Relaxed surfaces of MoN (P63/mmc)

Miller indices refer to the conventional cell with roughly a = 2.8 Å, c = 11.4 Å. A slab's termination, or an adsorbate's site, needn't be the most stable one. Unless it was free, the lattice is the bulk crystal's, which may come from another functional.

A (10-10) slab (20 Mo and 20 N atoms), relaxed in r2SCAN:
40
Lattice="2.8461 0 0 0 11.3918 0 0 0 26.0823" pbc="T T F"
N 0 7.165 7.414
N 0 9.923 7.414
Mo 1.423 8.544 8.077
Mo 1.423 2.848 8.232
Mo 1.423 5.795 8.235
Mo 1.423 11.293 8.235
N 0 1.4 8.76
N 0 4.296 8.76
N 1.423 7.208 9.779
N 1.423 9.879 9.779
Mo 0 0.016 10.524
Mo 0 2.848 10.526
Mo 0 5.68 10.524
Mo 0 8.544 10.595
N 1.423 1.459 11.359
N 1.423 4.237 11.359
N 0 7.174 12.233
N 0 9.913 12.233
Mo 1.423 0 13.041
Mo 1.423 2.848 13.012
Mo 1.423 5.696 13.041
Mo 1.423 8.544 13.07
N 0 1.478 13.85
N 0 4.217 13.85
N 1.423 7.155 14.723
N 1.423 9.933 14.723
Mo 0 2.848 15.487
Mo 0 5.712 15.558
Mo 0 8.544 15.556
Mo 0 11.376 15.558
N 1.423 1.513 16.304
N 1.423 4.183 16.304
N 0 7.096 17.322
N 0 9.992 17.322
Mo 1.423 0.099 17.847
Mo 1.423 5.597 17.847
Mo 1.423 8.544 17.851
Mo 1.423 2.848 18.005
N 0 1.469 18.669
N 0 4.227 18.669

A (10-11) slab (40 Mo and 40 N atoms), relaxed in r2SCAN:
80
Lattice="2.8461 0 0 0 23.3107 0 0 0 26.6252" pbc="T T F"
N 1.423 1.325 7.081
Mo 0 23.228 7.442
Mo 0 2.555 8.018
Mo 1.423 14.303 7.986
N 1.423 7.112 8.13
N 0 18.782 8.1
N 0 12.912 8.497
Mo 1.423 17.255 8.63
N 0 21.562 8.595
Mo 0 5.589 8.662
N 1.423 9.854 8.677
N 1.423 3.965 8.837
N 0 15.62 8.855
Mo 0 8.357 9.042
Mo 1.423 19.992 9.019
Mo 0 11.094 9.669
Mo 1.423 22.738 9.766
Mo 1.423 2.28 10.314
Mo 0 13.904 10.297
N 0 6.692 10.422
N 1.423 18.357 10.423
N 0 0.766 10.813
N 1.423 12.438 10.833
Mo 0 16.681 10.841
Mo 1.423 5.04 10.87
N 0 9.309 10.976
N 1.423 20.994 10.977
N 0 3.476 11.386
N 1.423 15.106 11.381
Mo 1.423 7.834 11.485
Mo 0 19.499 11.496
Mo 1.423 10.64 12
Mo 0 22.269 12.126
Mo 0 1.751 12.723
Mo 1.423 13.408 12.724
N 1.423 6.137 12.805
N 0 17.796 12.802
N 1.423 0.228 13.234
N 0 11.878 13.212
Mo 0 4.525 13.313
Mo 1.423 16.18 13.313
N 1.423 8.821 13.391
N 0 20.481 13.413
N 1.423 2.913 13.82
N 0 14.564 13.823
Mo 0 7.299 13.903
Mo 1.423 18.952 13.902
Mo 0 10.091 14.499
Mo 1.423 21.72 14.625
Mo 1.423 1.215 15.14
Mo 0 12.861 15.129
N 0 5.574 15.239
N 1.423 17.254 15.245
N 1.423 11.366 15.648
N 0 23.051 15.649
Mo 1.423 4.009 15.756
N 0 8.283 15.812
Mo 0 15.679 15.785
N 1.423 19.922 15.792
N 0 2.357 16.204
N 1.423 14.003 16.202
Mo 1.423 6.769 16.311
Mo 0 18.456 16.329
Mo 1.423 9.622 16.859
Mo 0 21.266 16.956
Mo 0 0.692 17.583
Mo 1.423 12.368 17.606
N 1.423 5.084 17.789
N 0 16.74 17.77
N 1.423 22.506 17.948
Mo 0 3.461 17.964
N 0 10.798 18.03
Mo 1.423 15.105 17.995
N 0 19.448 18.128
N 1.423 1.937 18.495
N 0 13.578 18.525
Mo 0 6.494 18.608
Mo 1.423 18.057 18.639
Mo 0 9.132 19.183
N 1.423 7.724 19.545

A (20-21) slab (36 Mo and 36 N atoms), relaxed in r2SCAN with the first 27 atoms held:
72
Lattice="2.8461 0 0 1.423 22.9164 0 0 0 25.6966" pbc="T T F"
Mo 2.846 10.795 11.01
N 1.423 18.021 10.966
N 1.423 3.57 11.055
Mo 2.846 13.627 11.317
N 1.423 20.735 11.259
Mo 2.846 16.458 11.623
Mo 2.846 19.29 11.929
N 1.423 12.181 11.987
N 2.846 6.43 12.191
Mo 2.846 22.121 12.236
N 1.423 14.896 12.28
Mo 1.423 2.036 12.542
N 2.846 9.145 12.485
Mo 1.423 4.868 12.848
N 2.846 0.59 13.212
Mo 1.423 7.699 13.155
N 2.846 17.756 13.416
N 2.846 3.305 13.506
Mo 1.423 10.53 13.461
N 2.846 20.47 13.71
Mo 1.423 13.362 13.767
Mo 1.423 16.193 14.074
N 2.846 11.916 14.437
Mo 1.423 19.025 14.38
N 1.423 6.165 14.641
N 2.846 14.631 14.731
Mo 1.423 21.856 14.686
N 2.846 1.014 6.971
N 2.846 6.848 7.436
Mo 2.846 22.569 7.486
N 2.846 9.634 7.727
Mo 1.423 2.329 7.78
Mo 1.423 5.407 8.132
Mo 1.423 8.187 8.225
N 2.846 3.812 8.456
N 2.846 18.243 8.622
Mo 1.423 10.918 8.703
N 2.846 21.036 8.812
Mo 1.423 13.864 9.025
Mo 1.423 16.782 9.329
N 2.846 12.366 9.38
Mo 1.423 19.531 9.411
N 2.846 15.239 9.713
N 1.423 6.681 9.766
Mo 1.423 22.333 9.847
Mo 2.846 2.295 10.095
N 1.423 9.358 10.058
Mo 2.846 5.101 10.399
Mo 2.846 7.943 10.701
N 1.423 0.847 10.751
N 1.423 8.868 14.906
Mo 2.846 1.797 14.986
Mo 2.846 4.649 15.364
N 1.423 0.378 15.632
Mo 2.846 7.465 15.599
N 1.423 3.054 15.93
Mo 2.846 10.312 15.888
N 1.423 17.404 15.997
Mo 2.846 13.075 16.253
N 1.423 20.279 16.296
Mo 2.846 15.852 16.365
Mo 2.846 18.784 16.676
N 1.423 11.614 16.763
N 1.423 14.38 17.043
Mo 2.846 21.724 16.989
N 2.846 5.924 17.2
N 2.846 8.647 17.281
Mo 1.423 1.537 17.472
Mo 1.423 4.305 17.614
Mo 1.423 7.319 17.935
N 2.846 0.087 17.959
N 2.846 2.863 18.276

A (10-13) slab (40 Mo and 40 N atoms), relaxed in r2SCAN:
80
Lattice="2.8461 0 0 0 27.1623 0 0 0 24.9171" pbc="T T F"
Mo 0 26.967 7.463
N 0 25.014 7.794
Mo 1.423 23.432 7.888
Mo 0 9.904 7.953
N 1.423 11.408 7.988
N 0 4.566 8.282
N 1.423 18.074 8.253
N 1.423 21.38 8.43
Mo 1.423 6.034 8.542
N 0 7.849 8.469
Mo 0 19.558 8.497
N 1.423 0.93 8.552
Mo 0 2.504 8.828
N 0 14.433 8.812
Mo 1.423 15.951 8.863
Mo 0 12.303 9.281
Mo 1.423 25.793 9.329
Mo 0 22.058 9.849
Mo 1.423 8.501 9.898
N 1.423 23.686 9.915
N 0 10.084 9.967
N 1.423 3.138 10.26
N 0 16.689 10.259
Mo 1.423 18.348 10.325
Mo 0 4.822 10.386
N 0 20.038 10.525
N 1.423 6.482 10.591
Mo 1.423 1.086 10.808
N 1.423 13.067 10.83
N 0 26.611 10.771
Mo 0 14.659 10.861
Mo 1.423 10.966 11.402
Mo 0 24.414 11.491
Mo 0 7.171 12.023
N 1.423 8.77 12.018
Mo 1.423 20.715 11.95
N 0 22.308 11.987
N 0 1.745 12.269
N 1.423 15.336 12.315
Mo 1.423 3.436 12.459
Mo 0 17.017 12.459
N 0 5.126 12.648
N 1.423 18.697 12.602
N 0 11.726 12.931
N 1.423 25.264 12.899
Mo 0 26.862 12.894
Mo 1.423 13.319 12.967
Mo 0 9.619 13.426
Mo 1.423 23.068 13.515
Mo 1.423 5.786 14.109
N 0 7.423 14.146
Mo 0 19.374 14.057
N 1.423 20.967 14.087
N 1.423 0.389 14.326
N 0 13.996 14.392
Mo 0 2.049 14.531
Mo 1.423 15.686 14.592
N 1.423 3.733 14.657
N 0 17.344 14.658
N 1.423 10.348 15.003
N 0 23.949 14.95
Mo 1.423 25.533 15.019
Mo 0 11.976 15.068
Mo 1.423 8.241 15.588
Mo 0 21.731 15.636
Mo 0 4.368 16.089
Mo 1.423 18.083 16.054
N 0 19.601 16.105
Mo 1.423 0.837 16.375
N 1.423 5.942 16.365
Mo 0 14.475 16.421
N 0 26.185 16.448
N 1.423 12.654 16.487
N 0 2.306 16.635
N 1.423 15.96 16.664
N 1.423 22.626 16.93
Mo 1.423 10.602 17.029
Mo 0 24.13 16.964
N 0 9.02 17.123
Mo 0 7.067 17.454
